Relaxed structures from a DFT study of these cases:
- the reaction Ga(acac)* + Hacac(g) → Ga(acac)2* + H* (on O) at a top Ga atom (originally bonded to 3 O) on bare β-Ga2O3(010)
- a top Ga atom (originally bonded to 3 O) carrying 1 acac (the surface has 1 H on its O atoms) on bare β-Ga2O3(010)
- a top Ga atom (originally bonded to 3 O) carrying 2 acac (the surface has 2 H on its O atoms) on bare β-Ga2O3(010)

They can include metastable forms and reference structures, such as a clean host or a free molecule. Learned potentials proposed many of the starting structures, and made any amorphous part.

A slab (C10Ga48H16O76), relaxed in r2SCAN+rVV10 with the first 40 atoms held:
150
Lattice="11.595 0 0 -2.9132 11.8541 0 0 0 27.5" pbc="T T F"
O 1.456 0.069 6.014
O 7.253 0.069 6.014
O 1.499 3.641 6.036
O 7.296 3.641 6.036
O 4.134 3.983 6
O 9.931 3.983 6
O -1.263 7.878 6
O 4.535 7.878 6
O 1.372 8.219 6.035
O 7.17 8.219 6.035
O 1.416 11.791 6.014
O 7.213 11.791 6.014
Ga 1.415 1.8 6.404
Ga 7.213 1.8 6.404
Ga -0.049 4.481 6.366
Ga 5.748 4.481 6.366
Ga 2.92 7.38 6.366
Ga 8.718 7.38 6.366
Ga 1.456 10.06 6.404
Ga 7.253 10.06 6.404
Ga 4.34 0.983 7.488
Ga 10.137 0.983 7.488
Ga 3.006 4.064 7.471
Ga 8.803 4.064 7.471
Ga -0.135 7.796 7.471
Ga 5.663 7.796 7.471
Ga -1.469 10.877 7.488
Ga 4.329 10.877 7.488
O 0.099 5.854 7.574
O 5.896 5.854 7.574
O 2.772 6.006 7.574
O 8.57 6.006 7.574
O 0.068 2.008 7.723
O 5.866 2.008 7.723
O 2.818 2.07 7.684
O 8.616 2.07 7.684
O 0.053 9.79 7.684
O 5.85 9.79 7.684
O 2.803 9.852 7.722
O 8.6 9.852 7.722
O 4.192 4.099 9.042
O 9.989 4.081 9.017
O 4.292 0.02 9.128
O 10.098 0.002 9.102
O 1.575 3.888 9.084
O 7.329 3.867 9.126
O -1.335 7.774 9.053
O 4.479 7.813 9.069
O 1.29 7.987 9.123
O 7.102 7.996 9.146
O -1.423 11.835 9.108
O 4.357 11.795 9.149
Ga 1.351 1.891 9.241
Ga 0.018 4.896 9.156
Ga 5.806 4.936 9.199
Ga 8.639 6.932 9.197
Ga 2.857 6.965 9.178
Ga 1.535 9.973 9.198
Ga 7.339 9.963 9.233
Ga 7.112 1.859 9.296
Ga 2.992 4.041 10.507
Ga 8.791 3.978 10.472
Ga -0.162 7.791 10.534
Ga 10.113 1.047 10.61
O 2.781 2.087 10.615
O 8.593 2.074 10.568
Ga 5.647 7.858 10.573
O 0.047 9.771 10.625
Ga 4.286 1.012 10.7
O 0.134 1.897 10.704
O 0.043 5.909 10.661
O 8.59 5.882 10.687
O 2.853 5.976 10.696
O 5.861 5.973 10.701
O 5.91 9.796 10.716
O 2.706 9.925 10.733
O 8.555 9.968 10.726
Ga 4.324 10.803 10.703
Ga -1.469 10.901 10.68
O 5.933 1.805 10.806
O 1.495 3.917 12.013
O 9.995 3.935 11.999
O 4.243 4.045 11.999
O -1.357 7.761 12.072
Ga 1.336 9.966 12.082
O 1.528 0.035 12.229
O 9.978 0.032 12.202
O 7.169 3.785 12.183
Ga -0.06 4.88 12.193
O 1.398 7.977 12.191
O 4.486 7.952 12.183
O 7.272 8.002 12.19
Ga 1.227 1.943 12.343
Ga 5.773 5.003 12.295
Ga 8.688 6.791 12.313
Ga 2.946 6.941 12.284
Ga 7.446 10.001 12.255
O 1.332 11.843 12.261
O 4.304 11.784 12.306
Ga 6.756 1.852 12.565
H 4.897 11.372 12.952
Ga 8.661 3.976 13.314
Ga 2.945 4.094 13.3
Ga -0.174 7.833 13.485
Ga 5.888 7.797 13.493
Ga 10.042 1.22 13.605
O 2.692 2.351 13.63
O 0.198 9.64 13.566
O -0.052 2.141 13.675
O 8.47 2.178 13.733
O 0.204 5.96 13.713
O 8.736 5.702 13.771
O 2.696 5.835 13.767
O 5.718 6.023 13.779
O 8.803 10.203 13.817
Ga 3.991 1.028 13.908
H 1.236 5.897 13.858
O 6.163 9.666 13.854
Ga -1.078 10.977 13.853
O 5.586 1.852 13.953
O 2.873 0.06 14.981
O -1.385 7.91 15.027
Ga 7.558 9.812 15.073
O 10.06 0.15 15.333
O 7.342 7.864 15.262
H 10.776 2.726 15.676
H 6.112 5.648 15.837
H 9.053 2.516 16.032
H 0.126 5.761 16.134
C -1.44 7.186 16.07
C 7.662 7.001 16.179
C 10.266 0.826 16.423
C 10.062 2.299 16.394
H 0.639 7.402 16.519
C 6.533 6.183 16.697
C -0.161 6.674 16.663
C 8.946 6.799 16.668
O 7.938 9.826 16.897
H 5.741 6.839 17.07
H 10.216 2.741 17.375
H 6.839 5.487 17.474
H 9.029 6.128 17.514
C 10.691 0.231 17.609
H -0.267 6.446 17.723
C 8.084 10.743 17.782
H 10.846 0.885 18.453
H -1.871 10.07 18.919
C 8.657 10.256 19.072
H 8.199 9.304 19.341
H 8.539 10.979 19.876
